Relaxed structures: Fm-3m Rb2O(111) on F-43m InP(111)A

3 cells of Rb2O(111) on 4 of InP(111)A, with [11-2] along [10-1]; the film is strained by +1.4% and +1.4% in the plane and −1.7% along its normal. The learned potential PET-MAD placed the film on the substrate, for up to three pairs of terminations. DFT then relaxed up to 6 Å on each side of the interface, with the rest of the substrate held and the rest of the film rigid, and the same atoms of each slab alone.

The interface (28 In, 15 O, 28 P and 30 Rb atoms), relaxed in r2SCAN+rVV10:
101
Lattice="8.3241 0 0 4.162 7.2089 0 0 0 56" pbc="T T F"
In 2.091 1.188 6.873
P 10.403 6.006 7.951
P 4.054 2.339 8.168
P 8.445 2.329 8.159
P 6.247 6.134 8.171
In 6.249 3.601 8.684
In 10.407 3.769 9.095
In 8.472 7.128 9.099
In 12.339 7.119 9.095
P 6.243 3.603 11.379
P 2.084 3.61 11.624
P 4.159 7.205 11.623
P 8.328 7.207 11.625
In 2.081 1.202 12.392
In 6.243 1.202 12.392
In 4.162 4.806 12.392
In 8.324 4.806 12.392
P 2.081 1.202 14.941
P 6.243 1.202 14.941
P 4.162 4.806 14.941
P 8.324 4.806 14.941
In 4.162 2.403 15.791
In 8.324 2.403 15.791
In 6.243 6.007 15.791
In 10.405 6.007 15.791
P 4.162 2.403 18.339
P 8.324 2.403 18.339
P 6.243 6.007 18.339
P 10.405 6.007 18.339
In 0 0 19.189
In 4.162 0 19.189
In 2.081 3.604 19.189
In 6.243 3.604 19.189
P 0 0 21.738
P 4.162 0 21.738
P 2.081 3.604 21.738
P 6.243 3.604 21.738
In 2.081 1.202 22.587
In 6.243 1.202 22.587
In 4.162 4.806 22.587
In 8.324 4.806 22.587
P 2.099 1.164 25.116
P 6.28 1.225 25.125
P 4.113 4.841 25.147
P 8.345 4.821 25.149
In 4.169 2.399 25.892
In 8.379 2.392 25.979
In 6.234 5.987 26.025
In 10.375 6.088 26.115
P 4.194 2.336 28.471
P 8.464 2.195 28.567
In 6.433 3.629 28.596
In 10.436 3.785 28.601
P 5.96 6.036 28.563
P 10.467 6.254 28.69
In 8.109 7.065 29.468
Rb 4.306 7.189 31.086
O 7.932 7.174 31.537
Rb 8.85 4.481 31.59
Rb 4.748 2.585 31.68
O 7.383 2.466 32.924
O 3.212 4.641 32.943
Rb 10.264 7.129 33.432
Rb 1.814 2.289 33.596
Rb 5.963 4.855 33.599
Rb 7.365 2.355 35.605
Rb 3.205 4.755 35.625
Rb 7.466 7.166 35.676
O 1.845 2.356 36.514
O 6.008 4.759 36.514
O 10.17 7.162 36.514
Rb 4.62 2.356 37.466
Rb 8.782 4.759 37.466
Rb 4.62 7.162 37.466
Rb 1.845 2.356 39.37
Rb 6.008 4.759 39.37
Rb 10.17 7.162 39.37
O 4.62 2.356 40.322
O 8.782 4.759 40.322
O 4.62 7.162 40.322
Rb 7.395 2.356 41.274
Rb 3.233 4.759 41.274
Rb 7.395 7.162 41.274
Rb 4.62 2.356 43.178
Rb 8.782 4.759 43.178
Rb 4.62 7.162 43.178
O 7.395 2.356 44.13
O 3.233 4.759 44.13
O 7.395 7.162 44.13
Rb 1.843 2.353 45.08
Rb 6.005 4.756 45.08
Rb 10.167 7.159 45.08
Rb 7.396 2.353 47.019
Rb 3.234 4.756 47.019
Rb 7.396 7.159 47.019
O 1.844 2.35 47.946
O 6.006 4.753 47.946
O 10.168 7.156 47.946
Rb 4.618 2.352 49.087
Rb 8.78 4.755 49.087
Rb 4.618 7.158 49.087

The strained slab of Fm-3m Rb2O(111) alone (15 O and 30 Rb atoms), relaxed in r2SCAN+rVV10:
45
Lattice="8.3241 0 0 4.162 7.2089 0 0 0 30.72" pbc="T T F"
Rb 4.621 2.357 6.685
Rb 8.784 4.76 6.685
Rb 4.621 7.163 6.685
O 7.395 2.358 7.757
O 3.233 4.761 7.757
O 7.395 7.164 7.757
Rb 1.847 2.358 8.684
Rb 6.009 4.761 8.684
Rb 10.171 7.164 8.684
Rb 7.398 2.358 10.608
Rb 3.236 4.761 10.608
Rb 7.398 7.164 10.608
O 1.85 2.358 11.552
O 6.012 4.761 11.552
O 10.174 7.164 11.552
Rb 4.624 2.358 12.504
Rb 8.787 4.761 12.504
Rb 4.624 7.164 12.504
Rb 1.85 2.358 14.408
Rb 6.012 4.761 14.408
Rb 10.174 7.164 14.408
O 4.624 2.358 15.36
O 8.787 4.761 15.36
O 4.624 7.164 15.36
Rb 7.399 2.358 16.312
Rb 3.237 4.761 16.312
Rb 7.399 7.164 16.312
Rb 4.624 2.358 18.216
Rb 8.787 4.761 18.216
Rb 4.624 7.164 18.216
O 7.399 2.358 19.168
O 3.237 4.761 19.168
O 7.399 7.164 19.168
Rb 1.847 2.355 20.118
Rb 6.009 4.758 20.118
Rb 10.171 7.161 20.118
Rb 7.401 2.356 22.056
Rb 3.238 4.758 22.056
Rb 7.401 7.161 22.056
O 1.848 2.352 22.983
O 6.01 4.755 22.983
O 10.172 7.158 22.983
Rb 4.623 2.354 24.125
Rb 8.785 4.757 24.125
Rb 4.623 7.16 24.125

The interface (28 In, 15 O, 28 P and 30 Rb atoms), relaxed in r2SCAN+rVV10:
101
Lattice="8.3241 0 0 4.162 7.2089 0 0 0 56" pbc="T T F"
P 4.209 2.432 6.959
P 8.28 2.431 6.956
P 6.242 5.951 6.956
In 3.786 0.215 8.05
In 6.245 3.604 8.032
In 0.385 0.223 8.057
In 2.081 3.165 8.056
P 6.245 3.603 10.593
P 10.407 3.626 10.566
P 8.344 7.197 10.565
P 12.468 7.197 10.567
In 2.082 1.201 11.432
In 6.243 1.217 11.417
In 4.178 4.798 11.417
In 8.311 4.798 11.416
P 2.081 1.202 13.973
P 6.243 1.202 13.973
P 4.162 4.806 13.973
P 8.324 4.806 13.973
In 4.162 2.403 14.822
In 8.324 2.403 14.822
In 6.243 6.007 14.822
In 10.405 6.007 14.822
P 4.162 2.403 17.371
P 8.324 2.403 17.371
P 6.243 6.007 17.371
P 10.405 6.007 17.371
In 0 0 18.22
In 4.162 0 18.22
In 2.081 3.604 18.22
In 6.243 3.604 18.22
P 0 0 20.769
P 4.162 0 20.769
P 2.081 3.604 20.769
P 6.243 3.604 20.769
In 2.081 1.202 21.619
In 6.243 1.202 21.619
In 4.162 4.806 21.619
In 8.324 4.806 21.619
P 2.081 1.202 24.167
P 6.243 1.202 24.167
P 4.162 4.806 24.167
P 8.324 4.806 24.167
In 4.154 2.414 24.989
In 6.234 6.017 25.027
In 10.413 6.004 25.002
In 8.33 2.389 25.052
P 10.423 5.847 27.542
P 8.477 2.28 27.631
P 4.08 2.525 27.583
In 6.367 3.53 27.721
P 6.182 6.053 27.658
In 4.266 0.052 27.807
In 12.276 7.129 28.763
In 10.38 3.629 29.021
Rb 7.971 5.576 30.893
P 11.309 6.363 31.061
Rb 4.793 3.269 31.259
Rb 9.1 1.788 31.732
O 12.066 6.527 32.477
O 7.462 3.851 32.786
O 3.308 1.732 32.952
Rb 10.376 4.117 33.546
Rb 6.072 1.456 33.555
Rb 6.358 6.412 33.655
Rb 7.575 3.914 35.529
Rb 3.417 1.648 35.632
Rb 11.815 6.414 35.576
O 6.214 1.592 36.489
O 10.376 3.995 36.489
O 6.214 6.398 36.489
Rb 8.989 1.592 37.441
Rb 4.827 3.995 37.441
Rb 8.989 6.398 37.441
Rb 6.214 1.592 39.344
Rb 10.376 3.995 39.344
Rb 6.214 6.398 39.344
O 8.989 1.592 40.296
O 4.827 3.995 40.296
O 8.989 6.398 40.296
Rb 3.439 1.592 41.248
Rb 7.601 3.995 41.248
Rb 11.764 6.398 41.248
Rb 8.989 1.592 43.152
Rb 4.827 3.995 43.152
Rb 8.989 6.398 43.152
O 3.439 1.592 44.104
O 7.601 3.995 44.104
O 11.764 6.398 44.104
Rb 6.212 1.589 45.054
Rb 10.373 3.992 45.054
Rb 6.212 6.395 45.054
Rb 3.441 1.589 46.993
Rb 7.603 3.992 46.993
Rb 11.765 6.395 46.993
O 6.212 1.586 47.92
O 10.374 3.989 47.92
O 6.212 6.392 47.92
Rb 8.987 1.588 49.062
Rb 4.825 3.991 49.062
Rb 8.987 6.394 49.062
